Relaxed crystal structures

InO(OH) (Pmn21), relaxed in PBE:
{"group": "Pmn2_1", "cell": {"a": 3.335, "b": 4.651, "c": 5.372}, "sites": [["In", "2a", 0, 0.2255, 0], ["O", "2a", 0, 0.0237, 0.3632], ["O", "2a", 0, 0.4841, 0.6362], ["H", "2a", 0, 0.3062, 0.5215]]}

InBO3 (R-3c), relaxed in PBE:
{"group": "R-3c", "cell": {"a": 4.891, "c": 15.75}, "sites": [["In", "6b", 0, 0, 0], ["B", "6a", 0, 0, 0.25], ["O", "18e", 0.2833, 0, 0.25]]}

Ti2InB2 (P-6m2), relaxed in PBE:
{"group": "P-6m2", "cell": {"a": 3.082, "c": 7.934}, "sites": [["In", "1a", 0, 0, 0], ["Ti", "2h", "1/3", "2/3", 0.3068], ["B", "1b", 0, 0, 0.5], ["B", "1f", "2/3", "1/3", 0.5]]}

Ti3InB4 (P-6m2), relaxed in PBE:
{"group": "P-6m2", "cell": {"a": 3.068, "c": 11.118}, "sites": [["In", "1a", 0, 0, 0], ["Ti", "2h", "1/3", "2/3", 0.2183], ["Ti", "1d", "1/3", "2/3", 0.5], ["B", "2g", 0, 0, 0.3548], ["B", "2i", "2/3", "1/3", 0.354]]}

TiNb2InB4 (P-6m2), relaxed in PBE:
{"group": "P-6m2", "cell": {"a": 3.092, "c": 11.315}, "sites": [["In", "1a", 0, 0, 0], ["Nb", "2h", "1/3", "2/3", 0.2165], ["Ti", "1d", "1/3", "2/3", 0.5], ["B", "2g", 0, 0, 0.3584], ["B", "2i", "2/3", "1/3", 0.3586]]}

Ti2NbInB4 (P3m1), no spin, relaxed in PBE:
{"group": "P3m1", "cell": {"a": 3.08, "c": 11.226}, "sites": [["In", "1a", 0, 0, 0], ["Nb", "1b", "1/3", "2/3", 0.2201], ["Ti", "1b", "1/3", "2/3", 0.5062], ["Ti", "1b", "1/3", "2/3", 0.7852], ["B", "1a", 0, 0, 0.3632], ["B", "1c", "2/3", "1/3", 0.3634], ["B", "1a", 0, 0, 0.6495], ["B", "1c", "2/3", "1/3", 0.6505]]}

TiNbInB2 (P3m1), no spin, relaxed in PBE:
{"group": "P3m1", "cell": {"a": 3.129, "c": 7.909}, "sites": [["In", "1a", 0, 0, 0], ["Nb", "1b", "1/3", "2/3", 0.3107], ["Ti", "1b", "1/3", "2/3", 0.6965], ["B", "1a", 0, 0, 0.5088], ["B", "1c", "2/3", "1/3", 0.5102]]}

Ti5Nb2In2B10 (P3m1), relaxed in PBE:
{"group": "P3m1", "cell": {"a": 3.075, "c": 25.644}, "sites": [["In", "1a", 0, 0, 0], ["Nb", "1b", "1/3", "2/3", 0.0967], ["B", "1a", 0, 0, 0.1591], ["B", "1c", "2/3", "1/3", 0.1595], ["Ti", "1b", "1/3", "2/3", 0.218], ["In", "1a", 0, 0, 0.3123], ["Nb", "1b", "1/3", "2/3", 0.4086], ["B", "1a", 0, 0, 0.4712], ["B", "1c", "2/3", "1/3", 0.4712], ["Ti", "1b", "1/3", "2/3", 0.5337], ["B", "1a", 0, 0, 0.5961], ["B", "1c", "2/3", "1/3", 0.5961], ["Ti", "1b", "1/3", "2/3", 0.6585], ["B", "1a", 0, 0, 0.7211], ["B", "1c", "2/3", "1/3", 0.7212], ["Ti", "1b", "1/3", "2/3", 0.7838], ["B", "1a", 0, 0, 0.8466], ["B", "1c", "2/3", "1/3", 0.847], ["Ti", "1b", "1/3", "2/3", 0.906]]}

Ti5Nb2In2B10 (P-6m2), no spin, relaxed in PBE:
{"group": "P-6m2", "cell": {"a": 3.083, "c": 25.564}, "sites": [["B", "1a", 0, 0, 0], ["B", "1e", "2/3", "1/3", 0], ["Nb", "2h", "1/3", "2/3", 0.0611], ["In", "2g", 0, 0, 0.1581], ["Ti", "2h", "1/3", "2/3", 0.2523], ["B", "2g", 0, 0, 0.3117], ["B", "2i", "2/3", "1/3", 0.3113], ["Ti", "2h", "1/3", "2/3", 0.3747], ["B", "2g", 0, 0, 0.4374], ["B", "2i", "2/3", "1/3", 0.4374], ["Ti", "1d", "1/3", "2/3", 0.5]]}

Ti5Nb2In2B10 (P3m1), no spin, relaxed in PBE:
{"group": "P3m1", "cell": {"a": 3.074, "c": 25.647}, "sites": [["In", "1a", 0, 0, 0], ["Nb", "1b", "1/3", "2/3", 0.0967], ["B", "1a", 0, 0, 0.1595], ["B", "1c", "2/3", "1/3", 0.1592], ["Ti", "1b", "1/3", "2/3", 0.218], ["In", "1c", "2/3", "1/3", 0.3123], ["Nb", "1b", "1/3", "2/3", 0.4086], ["B", "1a", 0, 0, 0.4713], ["B", "1c", "2/3", "1/3", 0.4712], ["Ti", "1b", "1/3", "2/3", 0.5337], ["B", "1a", 0, 0, 0.5962], ["B", "1c", "2/3", "1/3", 0.5961], ["Ti", "1b", "1/3", "2/3", 0.6585], ["B", "1a", 0, 0, 0.7212], ["B", "1c", "2/3", "1/3", 0.7212], ["Ti", "1b", "1/3", "2/3", 0.7838], ["B", "1a", 0, 0, 0.8467], ["B", "1c", "2/3", "1/3", 0.847], ["Ti", "1b", "1/3", "2/3", 0.906]]}

Ti7In2B10 (P-6m2), relaxed in PBE:
{"group": "P-6m2", "cell": {"a": 3.059, "c": 25.525}, "sites": [["B", "1a", 0, 0, 0], ["B", "1e", "2/3", "1/3", 0], ["Ti", "2h", "1/3", "2/3", 0.0603], ["In", "2g", 0, 0, 0.1558], ["Ti", "2h", "1/3", "2/3", 0.2511], ["B", "2g", 0, 0, 0.3108], ["B", "2i", "2/3", "1/3", 0.3105], ["Ti", "2h", "1/3", "2/3", 0.374], ["B", "2g", 0, 0, 0.4371], ["B", "2i", "2/3", "1/3", 0.4371], ["Ti", "1d", "1/3", "2/3", 0.5]]}
